Relaxed structures from a DFT study of interstitial O at the 1/2⟨111⟩ 71° mixed dislocation in Mo (Im-3m)

They can include metastable forms and reference structures, such as a clean host or a free molecule. Learned potentials proposed many of the starting structures, and made any amorphous part.

The defect in the dipole's cell (Mo609O), relaxed in PBEsol with the first 411 atoms held:
610
Lattice="37.2058 0 -0.4518 1.2365 31.0146 0.4354 0 0 8.1315" pbc="T T T"
Mo 36.503 13.11 -0.17
Mo 36.82 4.25 -0.085
Mo 21.181 4.267 -0.144
Mo 25.13 6.333 -0.12
Mo 32.86 6.316 -0.112
Mo 17.371 6.608 -0.111
Mo 28.992 8.49 -0.117
Mo 36.648 8.634 -0.127
Mo 21.357 8.67 -0.1
Mo 32.789 10.741 -0.128
Mo 25.204 10.775 -0.101
Mo 28.992 12.929 -0.115
Mo 21.506 13.174 -0.055
Mo 25.257 15.262 -0.067
Mo 13.905 9.036 0.001
Mo 17.725 11.089 -0.047
Mo 14.124 13.567 0.037
Mo 17.855 15.637 0.018
Mo 21.602 17.72 0.013
Mo 10.41 11.468 0.111
Mo 10.399 15.875 0.106
Mo 6.924 9.01 0.228
Mo 6.688 13.537 0.182
Mo 2.95 15.581 0.2
Mo 3.434 6.584 0.337
Mo 3.089 11.046 0.273
Mo 3.693 2.279 0.429
Mo 7.634 4.643 0.438
Mo 7.77 0.3 0.521
Mo 15.705 0.194 0.643
Mo 11.747 2.535 0.604
Mo 19.779 2.158 0.719
Mo 15.888 4.507 0.737
Mo 11.963 6.821 0.708
Mo 23.794 4.17 0.767
Mo 27.705 6.286 0.785
Mo 35.445 6.386 0.794
Mo 19.969 6.503 0.786
Mo 31.546 8.502 0.784
Mo 23.896 8.584 0.795
Mo 16.336 8.886 0.841
Mo 27.727 10.72 0.792
Mo 35.31 10.815 0.764
Mo 20.198 10.967 0.831
Mo 31.505 12.939 0.774
Mo 23.987 13.062 0.827
Mo 16.582 13.432 0.902
Mo 20.321 15.509 0.894
Mo 5.072 28.987 0.946
Mo 9.275 9.206 1.041
Mo 12.848 11.391 0.952
Mo 9.16 13.642 1.036
Mo 12.898 15.846 0.98
Mo 16.654 17.957 0.961
Mo 9.136 18.08 1.014
Mo 20.443 20.052 0.958
Mo 5.331 20.204 1.024
Mo 12.914 20.298 0.997
Mo 16.745 22.435 0.993
Mo 9.094 22.517 1.004
Mo 5.196 24.632 0.994
Mo 12.935 24.733 1.003
Mo 16.847 26.849 1.021
Mo 9.049 26.926 0.991
Mo 12.955 29.146 1.013
Mo 5.542 11.198 1.137
Mo 5.418 15.718 1.07
Mo 1.664 17.777 1.082
Mo 6.079 6.699 1.244
Mo 1.978 8.735 1.219
Mo 1.771 13.242 1.159
Mo 2.253 4.361 1.279
Mo 2.436 0.066 1.365
Mo 6.379 2.417 1.367
Mo 10.411 0.344 1.469
Mo 10.405 4.759 1.465
Mo 18.37 0.067 1.57
Mo 14.434 2.425 1.569
Mo 37.691 15.438 1.589
Mo 34.199 4.157 1.712
Mo 18.549 4.379 1.656
Mo 30.28 6.28 1.691
Mo 22.553 6.41 1.687
Mo 14.726 6.717 1.691
Mo 26.442 8.519 1.693
Mo 34.1 8.553 1.686
Mo 18.83 8.77 1.719
Mo 30.258 10.707 1.687
Mo 22.694 10.862 1.719
Mo 26.483 12.975 1.71
Mo 34.012 13.005 1.66
Mo 15.277 11.234 1.798
Mo 19.039 13.299 1.776
Mo 22.786 15.382 1.77
Mo 19.135 17.845 1.843
Mo 11.562 9.219 1.891
Mo 11.65 13.653 1.893
Mo 7.902 15.827 1.942
Mo 15.384 15.757 1.855
Mo 11.649 18.09 1.903
Mo 15.437 20.244 1.889
Mo 7.852 20.278 1.916
Mo 19.283 22.349 1.888
Mo 3.993 22.384 1.915
Mo 11.648 22.529 1.905
Mo 7.78 24.703 1.9
Mo 15.511 24.686 1.909
Mo 19.46 26.752 1.932
Mo 11.648 26.949 1.905
Mo 7.714 29.086 1.871
Mo 15.577 29.082 1.937
Mo 7.973 11.368 1.982
Mo 4.231 13.387 2.03
Mo 4.138 17.908 1.959
Mo 0.83 6.478 2.149
Mo 4.482 8.855 2.097
Mo 0.609 10.919 2.105
Mo 1.02 2.149 2.216
Mo 4.919 4.491 2.198
Mo 8.834 6.815 2.218
Mo 5.109 0.192 2.293
Mo 9.07 2.532 2.331
Mo 13.05 0.301 2.416
Mo 17.114 2.289 2.507
Mo 13.177 4.653 2.495
Mo 36.503 13.11 2.54
Mo 36.82 4.25 2.625
Mo 21.181 4.267 2.567
Mo 25.13 6.333 2.59
Mo 32.86 6.316 2.599
Mo 17.371 6.608 2.6
Mo 28.992 8.49 2.594
Mo 36.648 8.634 2.584
Mo 21.357 8.67 2.61
Mo 32.789 10.741 2.583
Mo 25.204 10.775 2.61
Mo 28.992 12.929 2.596
Mo 25.257 15.262 2.644
Mo 13.905 9.036 2.712
Mo 17.725 11.089 2.663
Mo 21.506 13.174 2.656
Mo 14.124 13.567 2.748
Mo 17.855 15.637 2.729
Mo 21.602 17.72 2.723
Mo 10.41 11.467 2.822
Mo 10.399 15.875 2.816
Mo 6.629 18.014 2.839
Mo 14.158 18.044 2.789
Mo 17.947 20.157 2.78
Mo 10.383 20.311 2.812
Mo 6.541 22.465 2.813
Mo 14.199 22.5 2.805
Mo 18.088 24.609 2.811
Mo 10.36 24.739 2.807
Mo 6.441 26.862 2.786
Mo 14.244 26.919 2.819
Mo 10.339 29.147 2.796
Mo 6.924 9.01 2.939
Mo 6.688 13.537 2.893
Mo 2.95 15.581 2.911
Mo 18.212 28.98 2.86
Mo 3.434 6.584 3.047
Mo 3.089 11.046 2.983
Mo 3.693 2.279 3.139
Mo 7.634 4.643 3.148
Mo 7.77 0.3 3.232
Mo 11.747 2.535 3.315
Mo 15.705 0.194 3.353
Mo 19.779 2.158 3.43
Mo 15.888 4.507 3.448
Mo 11.963 6.821 3.419
Mo 23.794 4.17 3.477
Mo 27.705 6.286 3.495
Mo 35.445 6.386 3.505
Mo 19.969 6.503 3.497
Mo 31.546 8.502 3.495
Mo 23.896 8.584 3.505
Mo 27.727 10.72 3.502
Mo 35.31 10.815 3.475
Mo 20.198 10.967 3.542
Mo 31.505 12.939 3.485
Mo 23.987 13.062 3.537
Mo 16.336 8.886 3.552
Mo 16.582 13.432 3.612
Mo 20.321 15.509 3.605
Mo 12.848 11.391 3.662
Mo 9.16 13.642 3.746
Mo 12.898 15.846 3.691
Mo 16.654 17.957 3.672
Mo 9.136 18.08 3.725
Mo 20.443 20.052 3.668
Mo 5.331 20.204 3.735
Mo 12.914 20.298 3.707
Mo 16.745 22.435 3.704
Mo 9.094 22.517 3.714
Mo 5.196 24.632 3.704
Mo 12.935 24.733 3.714
Mo 16.847 26.849 3.732
Mo 9.049 26.926 3.701
Mo 5.072 28.987 3.657
Mo 12.955 29.146 3.724
Mo 9.274 9.205 3.752
Mo 5.542 11.198 3.848
Mo 5.418 15.718 3.78
Mo 1.664 17.777 3.792
Mo 1.978 8.735 3.929
Mo 1.771 13.242 3.869
Mo 2.253 4.361 3.99
Mo 6.079 6.699 3.954
Mo 2.436 0.066 4.075
Mo 6.379 2.417 4.078
Mo 10.411 0.344 4.179
Mo 10.405 4.759 4.176
Mo 18.37 0.067 4.28
Mo 14.434 2.425 4.279
Mo 37.691 15.438 4.299
Mo 34.199 4.157 4.423
Mo 18.549 4.379 4.367
Mo 30.28 6.28 4.402
Mo 22.553 6.41 4.398
Mo 14.726 6.717 4.402
Mo 26.442 8.519 4.404
Mo 34.1 8.553 4.396
Mo 18.83 8.77 4.429
Mo 30.258 10.707 4.397
Mo 22.694 10.862 4.429
Mo 26.483 12.975 4.42
Mo 34.012 13.005 4.37
Mo 15.277 11.234 4.509
Mo 19.039 13.299 4.487
Mo 22.786 15.382 4.48
Mo 11.562 9.219 4.602
Mo 11.65 13.653 4.603
Mo 15.384 15.757 4.565
Mo 19.135 17.845 4.553
Mo 11.649 18.09 4.613
Mo 15.437 20.244 4.6
Mo 7.852 20.278 4.627
Mo 19.283 22.349 4.599
Mo 3.993 22.384 4.626
Mo 11.648 22.529 4.616
Mo 7.78 24.703 4.61
Mo 15.511 24.686 4.619
Mo 19.46 26.752 4.642
Mo 11.648 26.949 4.616
Mo 7.714 29.086 4.581
Mo 15.577 29.082 4.647
Mo 7.973 11.368 4.693
Mo 4.231 13.387 4.741
Mo 7.902 15.827 4.653
Mo 4.138 17.908 4.669
Mo 4.482 8.855 4.808
Mo 0.609 10.919 4.816
Mo 1.02 2.149 4.926
Mo 4.919 4.491 4.909
Mo 0.83 6.478 4.86
Mo 8.834 6.815 4.928
Mo 5.109 0.192 5.004
Mo 9.07 2.532 5.041
Mo 13.05 0.301 5.126
Mo 17.114 2.289 5.218
Mo 13.177 4.653 5.205
Mo 36.82 4.25 5.336
Mo 21.181 4.267 5.277
Mo 25.13 6.333 5.301
Mo 32.86 6.316 5.309
Mo 17.371 6.608 5.31
Mo 28.992 8.49 5.304
Mo 36.648 8.634 5.294
Mo 21.357 8.67 5.321
Mo 32.788 10.741 5.293
Mo 25.204 10.775 5.32
Mo 28.992 12.929 5.307
Mo 36.503 13.11 5.251
Mo 13.905 9.036 5.422
Mo 17.725 11.089 5.374
Mo 21.506 13.174 5.366
Mo 25.257 15.262 5.354
Mo 17.855 15.637 5.439
Mo 21.602 17.721 5.434
Mo 10.41 11.467 5.532
Mo 14.124 13.567 5.459
Mo 10.399 15.875 5.527
Mo 14.158 18.044 5.5
Mo 17.947 20.157 5.49
Mo 10.383 20.311 5.522
Mo 6.541 22.465 5.524
Mo 14.199 22.5 5.516
Mo 18.088 24.609 5.522
Mo 10.36 24.739 5.518
Mo 6.441 26.862 5.497
Mo 14.244 26.919 5.529
Mo 10.339 29.147 5.507
Mo 6.924 9.01 5.649
Mo 6.688 13.537 5.603
Mo 2.95 15.581 5.621
Mo 6.629 18.014 5.55
Mo 18.212 28.98 5.57
Mo 3.089 11.046 5.694
Mo 3.693 2.279 5.85
Mo 3.434 6.584 5.758
Mo 7.77 0.3 5.942
Mo 7.634 4.642 5.859
Mo 11.747 2.535 6.025
Mo 15.705 0.194 6.064
Mo 19.779 2.158 6.14
Mo 11.963 6.821 6.129
Mo 23.794 4.17 6.188
Mo 15.888 4.507 6.158
Mo 27.705 6.286 6.206
Mo 35.445 6.386 6.215
Mo 19.969 6.503 6.207
Mo 31.546 8.502 6.205
Mo 23.896 8.584 6.216
Mo 27.727 10.72 6.213
Mo 35.31 10.815 6.185
Mo 31.505 12.939 6.195
Mo 23.987 13.062 6.248
Mo 16.336 8.886 6.262
Mo 20.198 10.967 6.252
Mo 16.582 13.432 6.323
Mo 20.321 15.509 6.315
Mo 12.848 11.39 6.373
Mo 12.898 15.846 6.401
Mo 16.654 17.957 6.382
Mo 9.136 18.08 6.435
Mo 20.443 20.052 6.379
Mo 5.331 20.204 6.445
Mo 12.914 20.298 6.418
Mo 16.745 22.435 6.415
Mo 9.094 22.517 6.425
Mo 5.196 24.632 6.415
Mo 12.935 24.733 6.424
Mo 16.847 26.849 6.442
Mo 9.049 26.926 6.412
Mo 5.072 28.987 6.367
Mo 12.955 29.146 6.434
Mo 9.274 9.206 6.463
Mo 9.16 13.642 6.457
Mo 5.418 15.718 6.491
Mo 1.664 17.777 6.503
Mo 1.978 8.735 6.64
Mo 5.542 11.198 6.558
Mo 1.771 13.242 6.58
Mo 2.253 4.361 6.7
Mo 6.079 6.699 6.665
Mo 2.436 0.066 6.786
Mo 6.379 2.417 6.789
Mo 10.411 0.344 6.89
Mo 10.405 4.758 6.887
Mo 18.37 0.067 6.991
Mo 14.434 2.425 6.99
Mo 37.691 15.438 7.009
Mo 34.199 4.157 7.134
Mo 18.549 4.379 7.078
Mo 30.28 6.28 7.113
Mo 22.553 6.41 7.109
Mo 14.726 6.717 7.113
Mo 26.442 8.519 7.115
Mo 34.1 8.553 7.107
Mo 18.83 8.77 7.14
Mo 30.258 10.707 7.108
Mo 22.694 10.862 7.14
Mo 26.483 12.975 7.131
Mo 34.012 13.005 7.081
Mo 15.277 11.234 7.22
Mo 19.039 13.299 7.198
Mo 22.786 15.382 7.191
Mo 11.562 9.219 7.313
Mo 11.65 13.653 7.314
Mo 15.384 15.757 7.276
Mo 19.135 17.845 7.264
Mo 11.649 18.09 7.324
Mo 15.437 20.244 7.311
Mo 7.852 20.278 7.338
Mo 19.283 22.349 7.31
Mo 3.993 22.384 7.337
Mo 11.648 22.529 7.327
Mo 7.78 24.703 7.321
Mo 15.511 24.686 7.33
Mo 11.648 26.949 7.327
Mo 7.714 29.086 7.292
Mo 7.973 11.368 7.404
Mo 7.902 15.827 7.364
Mo 4.138 17.908 7.38
Mo 19.46 26.752 7.353
Mo 15.577 29.082 7.358
Mo 4.482 8.855 7.519
Mo 0.609 10.919 7.527
Mo 4.231 13.387 7.452
Mo 1.02 2.149 7.637
Mo 4.919 4.491 7.62
Mo 0.83 6.478 7.571
Mo 8.834 6.815 7.639
Mo 5.109 0.192 7.715
Mo 13.05 0.301 7.837
Mo 9.07 2.532 7.752
Mo 17.114 2.289 7.929
Mo 13.177 4.653 7.916
Mo 14.158 18.044 8.211
Mo 17.947 20.157 8.201
Mo 10.383 20.311 8.233
Mo 6.541 22.465 8.235
Mo 14.199 22.5 8.227
Mo 18.088 24.609 8.233
Mo 10.36 24.739 8.229
Mo 6.441 26.862 8.208
Mo 14.244 26.919 8.24
Mo 10.339 29.147 8.218
Mo 6.629 18.014 8.261
Mo 18.212 28.98 8.281
Mo 25.062 1.943 -0.157
Mo 32.738 15.188 -0.151
Mo 32.924 1.931 -0.084
Mo 28.993 4.069 -0.121
Mo 28.991 17.365 -0.098
Mo 25.365 19.791 -0.004
Mo 21.806 22.247 0.07
Mo 25.839 24.302 0.078
Mo 22.08 26.646 0.128
Mo 30.102 26.384 0.188
Mo 26.188 28.609 0.201
Mo 22.266 30.958 0.214
Mo 30.226 30.672 0.304
Mo 34.265 28.604 0.417
Mo 38.206 30.956 0.424
Mo 34.597 24.309 0.553
Mo 35.223 15.296 0.721
Mo 35.112 19.807 0.659
Mo 27.686 1.875 0.767
Mo 35.567 2.032 0.843
Mo 31.591 4.091 0.795
Mo 27.741 15.172 0.81
Mo 31.482 17.369 0.761
Mo 27.796 19.637 0.845
Mo 31.405 21.747 0.752
Mo 24.06 17.587 0.887
Mo 24.295 22.132 0.95
Mo 1.466 22.282 1.025
Mo 28.491 24.152 1.045
Mo 20.666 24.515 1.002
Mo 24.723 26.527 1.037
Mo 1.19 26.661 0.964
Mo 20.856 28.865 1.067
Mo 24.928 30.836 1.135
Mo 28.874 28.494 1.167
O 30.469 24.711 1.299
Mo 32.869 30.712 1.26
Mo 33.077 26.384 1.356
Mo 36.953 28.745 1.36
Mo 37.561 19.968 1.521
Mo 37.231 24.435 1.456
Mo 22.425 2.043 1.635
Mo 33.956 17.472 1.614
Mo 33.755 21.974 1.572
Mo 30.299 1.867 1.696
Mo 26.397 4.101 1.677
Mo 30.24 15.143 1.686
Mo 30.232 19.539 1.692
Mo 26.518 17.454 1.755
Mo 22.915 19.929 1.837
Mo 26.729 21.989 1.803
Mo 23.246 24.412 1.897
Mo 3.824 26.77 1.873
Mo 27.406 26.382 1.988
Mo 23.513 28.742 1.983
Mo 31.569 28.455 2.143
Mo 27.586 30.722 2.073
Mo 35.531 30.826 2.204
Mo 35.741 26.533 2.303
Mo 36.181 22.159 2.411
Mo 32.072 24.045 2.425
Mo 36.414 17.625 2.475
Mo 32.681 19.629 2.535
Mo 25.063 1.941 2.552
Mo 32.923 1.93 2.625
Mo 28.993 4.069 2.59
Mo 32.738 15.189 2.56
Mo 28.991 17.364 2.612
Mo 29.082 21.802 2.624
Mo 25.363 19.785 2.708
Mo 2.418 28.873 2.736
Mo 2.83 20.097 2.847
Mo 21.805 22.247 2.781
Mo 25.865 24.303 2.796
Mo 2.612 24.542 2.802
Mo 22.082 26.645 2.838
Mo 26.186 28.61 2.913
Mo 22.265 30.958 2.924
Mo 30.261 26.204 2.991
Mo 30.228 30.663 3.015
Mo 34.263 28.604 3.135
Mo 38.206 30.955 3.134
Mo 34.633 24.309 3.284
Mo 35.224 15.297 3.432
Mo 35.11 19.812 3.374
Mo 27.685 1.872 3.477
Mo 31.59 4.09 3.505
Mo 27.742 15.174 3.521
Mo 31.482 17.37 3.473
Mo 31.384 21.783 3.472
Mo 35.567 2.032 3.553
Mo 24.061 17.589 3.599
Mo 27.797 19.636 3.554
Mo 24.297 22.132 3.662
Mo 1.468 22.282 3.737
Mo 20.665 24.515 3.713
Mo 24.727 26.524 3.749
Mo 1.192 26.662 3.674
Mo 28.535 24.171 3.81
Mo 20.857 28.864 3.777
Mo 24.927 30.835 3.847
Mo 28.892 28.464 3.869
Mo 32.866 30.708 3.968
Mo 33.025 26.37 4.075
Mo 36.953 28.744 4.071
Mo 37.559 19.97 4.232
Mo 37.226 24.44 4.17
Mo 22.427 2.043 4.345
Mo 33.956 17.475 4.326
Mo 33.743 21.998 4.282
Mo 30.299 1.868 4.404
Mo 26.396 4.1 4.387
Mo 30.241 15.143 4.397
Mo 30.238 19.544 4.404
Mo 26.519 17.454 4.467
Mo 22.914 19.929 4.548
Mo 26.733 21.985 4.518
Mo 23.25 24.413 4.607
Mo 3.824 26.77 4.584
Mo 27.43 26.384 4.687
Mo 23.512 28.744 4.691
Mo 27.579 30.729 4.774
Mo 31.559 28.466 4.854
Mo 35.532 30.827 4.915
Mo 31.849 24.183 5.049
Mo 35.734 26.537 5.021
Mo 36.177 22.158 5.125
Mo 36.414 17.626 5.184
Mo 32.678 19.645 5.244
Mo 25.063 1.942 5.265
Mo 32.922 1.929 5.335
Mo 28.993 4.069 5.3
Mo 32.739 15.188 5.27
Mo 28.99 17.366 5.322
Mo 29.092 21.792 5.331
Mo 25.365 19.789 5.417
Mo 2.418 28.872 5.447
Mo 21.806 22.247 5.492
Mo 25.873 24.309 5.509
Mo 2.609 24.542 5.514
Mo 22.083 26.646 5.549
Mo 2.83 20.098 5.558
Mo 26.19 28.609 5.62
Mo 22.265 30.958 5.636
Mo 30.205 26.235 5.689
Mo 30.224 30.669 5.722
Mo 34.264 28.6 5.84
Mo 38.205 30.954 5.844
Mo 34.579 24.319 5.983
Mo 35.223 15.297 6.143
Mo 35.11 19.809 6.082
Mo 27.686 1.873 6.187
Mo 31.591 4.09 6.216
Mo 27.741 15.173 6.231
Mo 31.483 17.371 6.184
Mo 31.386 21.823 6.191
Mo 35.566 2.031 6.264
Mo 24.06 17.588 6.309
Mo 27.794 19.635 6.269
Mo 24.3 22.133 6.371
Mo 1.467 22.281 6.447
Mo 28.571 24.172 6.448
Mo 20.665 24.515 6.423
Mo 1.191 26.664 6.386
Mo 24.725 26.53 6.453
Mo 20.856 28.865 6.488
Mo 28.857 28.51 6.559
Mo 24.929 30.834 6.556
Mo 32.871 30.715 6.677
Mo 33.007 26.372 6.785
Mo 36.952 28.746 6.783
Mo 37.56 19.968 6.941
Mo 37.223 24.436 6.877
Mo 33.957 17.474 7.033
Mo 33.736 22.007 6.991
Mo 30.3 1.869 7.116
Mo 22.426 2.044 7.056
Mo 26.397 4.101 7.098
Mo 30.239 15.144 7.106
Mo 30.235 19.546 7.107
Mo 26.518 17.456 7.177
Mo 26.741 22 7.231
Mo 22.916 19.929 7.258
Mo 23.252 24.416 7.316
Mo 3.824 26.77 7.295
Mo 27.417 26.378 7.399
Mo 23.514 28.743 7.403
Mo 27.584 30.726 7.49
Mo 31.56 28.487 7.562
Mo 35.531 30.828 7.625
Mo 35.738 26.529 7.723
Mo 36.176 22.157 7.829
Mo 31.838 24.209 7.785
Mo 36.413 17.627 7.896
Mo 32.677 19.64 7.95
Mo 29.099 21.804 8.049
Mo 2.612 24.542 8.223
Mo 2.418 28.873 8.157
Mo 2.83 20.097 8.269
